Relaxed structures from a DFT study of the step SiH2Cl2(g) → SiH2Cl* + Cl* (at two bonded surface atoms (bare Si and bare Si)) on otherwise H-covered Si(110)

They can include metastable forms, forms that only their symmetry keeps from distorting, and reference structures, such as a clean host or a free molecule. Many lattices were held, and may come from another functional. Learned potentials proposed many of the starting structures, and made any amorphous part.

A slab (2 Cl, 24 H and 61 Si atoms), relaxed in r2SCAN+rVV10 with the first 24 atoms held:
87
Lattice="11.5311 0 0 0 10.8716 0 0 0 23" pbc="T T F"
H 0 0.499 4.75
H 3.844 0.499 4.75
H 7.687 0.499 4.75
H 1.922 3.578 4.75
H 5.766 3.578 4.75
H 9.609 3.578 4.75
H 0 5.934 4.75
H 3.844 5.934 4.75
H 7.687 5.934 4.75
H 1.922 9.014 4.75
H 5.766 9.014 4.75
H 9.609 9.014 4.75
Si 0 1.359 5.967
Si 3.844 1.359 5.967
Si 7.687 1.359 5.967
Si 1.922 2.718 5.967
Si 5.766 2.718 5.967
Si 9.609 2.718 5.967
Si 0 6.795 5.967
Si 3.844 6.795 5.967
Si 7.687 6.795 5.967
Si 1.922 8.154 5.967
Si 5.766 8.154 5.967
Si 9.609 8.154 5.967
Si 3.845 -0.001 7.878
Si 1.923 4.079 7.875
Si 5.765 4.075 7.89
Si 9.608 4.079 7.876
Si 0.001 5.434 7.874
Si 3.845 5.435 7.879
Si 7.685 5.434 7.877
Si 1.924 9.512 7.881
Si 5.765 9.511 7.88
Si 9.607 9.515 7.877
Si 0.001 10.868 7.877
Si 7.683 10.871 7.877
Si 0.001 1.362 9.789
Si 3.844 1.364 9.792
Si 7.683 1.357 9.794
Si 1.922 2.72 9.791
Si 5.765 2.722 9.824
Si 9.605 2.71 9.785
Si 0.001 6.796 9.787
Si 3.847 6.793 9.798
Si 7.686 6.793 9.793
Si 9.611 8.15 9.79
Si 1.925 8.154 9.803
Si 5.764 8.154 9.8
Si 0.003 0.007 11.706
Si 3.844 0.003 11.708
Si 1.921 4.09 11.699
Si 9.606 4.06 11.703
Si 3.843 5.447 11.727
Si 7.694 5.429 11.708
Si 11.517 5.425 11.692
Si 1.917 9.518 11.722
Si 5.764 9.512 11.723
Si 9.619 9.51 11.704
Si 7.694 10.857 11.701
Si 5.765 4.082 11.761
Si 7.701 1.334 13.612
Si 0.01 1.366 13.62
Si 3.837 1.402 13.598
Si 1.914 2.735 13.611
Si 9.613 2.696 13.614
Si 3.82 6.83 13.626
Si 7.69 6.813 13.595
Si 11.514 6.779 13.598
Si 1.882 8.139 13.621
Si 5.766 8.142 13.631
Si 9.613 8.145 13.61
Si 5.795 2.702 13.69
H 0.018 0.495 14.833
H 7.712 0.462 14.825
H 1.935 3.597 14.832
H 9.62 3.578 14.819
H 11.513 5.908 14.813
H 3.789 5.951 14.83
H 7.708 5.95 14.813
H 9.62 9.011 14.828
H 1.808 8.969 14.854
H 5.826 8.993 14.853
Cl 3.723 0.176 15.278
Si 6.071 3.684 15.82
H 7.474 4.128 15.978
H 5.157 4.805 16.133
Cl 5.781 2.225 17.244

A slab (2 Cl, 24 H and 61 Si atoms), relaxed in rev-vdW-DF2 with the first 24 atoms held:
87
Lattice="11.5311 0 0 0 10.8716 0 0 0 23" pbc="T T F"
H 0 0.499 4.75
H 3.844 0.499 4.75
H 7.687 0.499 4.75
H 1.922 3.578 4.75
H 5.766 3.578 4.75
H 9.609 3.578 4.75
H 0 5.934 4.75
H 3.844 5.934 4.75
H 7.687 5.934 4.75
H 1.922 9.014 4.75
H 5.766 9.014 4.75
H 9.609 9.014 4.75
Si 0 1.359 5.967
Si 3.844 1.359 5.967
Si 7.687 1.359 5.967
Si 1.922 2.718 5.967
Si 5.766 2.718 5.967
Si 9.609 2.718 5.967
Si 0 6.795 5.967
Si 3.844 6.795 5.967
Si 7.687 6.795 5.967
Si 1.922 8.154 5.967
Si 5.766 8.154 5.967
Si 9.609 8.154 5.967
Si 0.002 0 7.889
Si 3.845 0.002 7.89
Si 7.683 0.002 7.888
Si 1.924 4.076 7.888
Si 5.765 4.071 7.903
Si 9.608 4.076 7.888
Si 0.001 5.436 7.886
Si 3.845 5.438 7.891
Si 7.685 5.437 7.889
Si 1.924 9.509 7.894
Si 5.765 9.508 7.892
Si 9.608 9.513 7.889
Si 0.001 1.361 9.812
Si 3.844 1.362 9.815
Si 7.682 1.355 9.816
Si 1.923 2.722 9.814
Si 5.764 2.725 9.848
Si 9.605 2.712 9.808
Si 0.001 6.794 9.809
Si 3.847 6.79 9.821
Si 7.685 6.791 9.815
Si 1.925 8.155 9.826
Si 5.764 8.156 9.823
Si 9.611 8.151 9.812
Si 0.003 0.012 11.74
Si 3.844 0.004 11.742
Si 1.921 4.088 11.734
Si 9.606 4.055 11.737
Si 7.695 5.432 11.742
Si 11.516 5.428 11.726
Si 9.62 9.507 11.736
Si 7.694 10.859 11.732
Si 5.766 4.08 11.796
Si 3.843 5.451 11.763
Si 1.915 9.514 11.757
Si 5.764 9.507 11.757
Si 3.837 1.404 13.642
Si 7.691 6.813 13.644
Si 7.701 1.325 13.66
Si 0.01 1.361 13.673
Si 1.912 2.743 13.664
Si 5.798 2.706 13.74
Si 9.613 2.698 13.665
Si 3.819 6.828 13.679
Si 11.511 6.772 13.65
Si 1.878 8.143 13.672
Si 5.766 8.148 13.684
Si 9.614 8.152 13.66
H 7.714 0.435 14.876
H 0.017 0.471 14.888
H 1.934 3.622 14.889
H 9.619 3.597 14.874
H 3.787 5.931 14.886
H 7.712 5.935 14.866
H 11.509 5.883 14.868
H 1.801 8.991 14.908
H 5.828 9.017 14.908
H 9.621 9.036 14.88
Cl 3.722 0.162 15.333
Si 6.074 3.696 15.88
H 7.487 4.145 16.041
H 5.143 4.815 16.203
Cl 5.791 2.215 17.308

A slab (2 Cl, 24 H and 61 Si atoms), relaxed in PBEsol with the first 24 atoms held:
87
Lattice="11.5311 0 0 0 10.8716 0 0 0 23" pbc="T T F"
H 0 0.499 4.75
H 3.844 0.499 4.75
H 7.687 0.499 4.75
H 1.922 3.578 4.75
H 5.766 3.578 4.75
H 9.609 3.578 4.75
H 0 5.934 4.75
H 3.844 5.934 4.75
H 7.687 5.934 4.75
H 1.922 9.014 4.75
H 5.766 9.014 4.75
H 9.609 9.014 4.75
Si 0 1.359 5.967
Si 3.844 1.359 5.967
Si 7.687 1.359 5.967
Si 1.922 2.718 5.967
Si 5.766 2.718 5.967
Si 9.609 2.718 5.967
Si 0 6.795 5.967
Si 3.844 6.795 5.967
Si 7.687 6.795 5.967
Si 1.922 8.154 5.967
Si 5.766 8.154 5.967
Si 9.609 8.154 5.967
Si 3.845 -0.001 7.878
Si 7.683 -0.001 7.876
Si 1.923 4.079 7.876
Si 5.765 4.073 7.89
Si 9.608 4.079 7.877
Si 0.001 5.434 7.874
Si 3.845 5.435 7.879
Si 7.685 5.434 7.876
Si 1.923 9.511 7.882
Si 5.764 9.511 7.879
Si 9.607 9.514 7.878
Si 0.001 10.868 7.876
Si 0 1.361 9.789
Si 3.844 1.364 9.793
Si 7.683 1.356 9.794
Si 1.922 2.719 9.791
Si 5.765 2.722 9.824
Si 9.605 2.71 9.786
Si 0.002 6.796 9.787
Si 3.848 6.792 9.798
Si 7.685 6.793 9.793
Si 9.611 8.149 9.79
Si 1.926 8.153 9.803
Si 5.764 8.154 9.8
Si 0.002 0.006 11.707
Si 3.844 0.002 11.709
Si 1.921 4.088 11.7
Si 9.606 4.06 11.704
Si 3.843 5.446 11.727
Si 7.693 5.429 11.708
Si 11.518 5.426 11.695
Si 1.917 9.517 11.723
Si 5.765 9.511 11.721
Si 9.619 9.507 11.706
Si 7.695 10.856 11.699
Si 5.765 4.081 11.76
Si 7.701 1.333 13.611
Si 0.007 1.365 13.621
Si 3.837 1.4 13.602
Si 1.912 2.733 13.614
Si 9.611 2.697 13.616
Si 3.824 6.827 13.627
Si 7.687 6.811 13.598
Si 11.516 6.78 13.603
Si 1.886 8.14 13.624
Si 5.765 8.144 13.63
Si 9.612 8.143 13.613
Si 5.795 2.702 13.689
H 0.015 0.486 14.845
H 7.713 0.454 14.835
H 1.928 3.607 14.843
H 9.612 3.586 14.834
H 3.805 5.94 14.845
H 7.697 5.932 14.826
H 11.515 5.899 14.827
H 9.618 9.019 14.841
H 1.826 8.989 14.864
H 5.814 9.01 14.86
Cl 3.733 0.167 15.284
Si 6.078 3.699 15.812
H 7.496 4.156 15.958
H 5.146 4.828 16.121
Cl 5.799 2.248 17.255
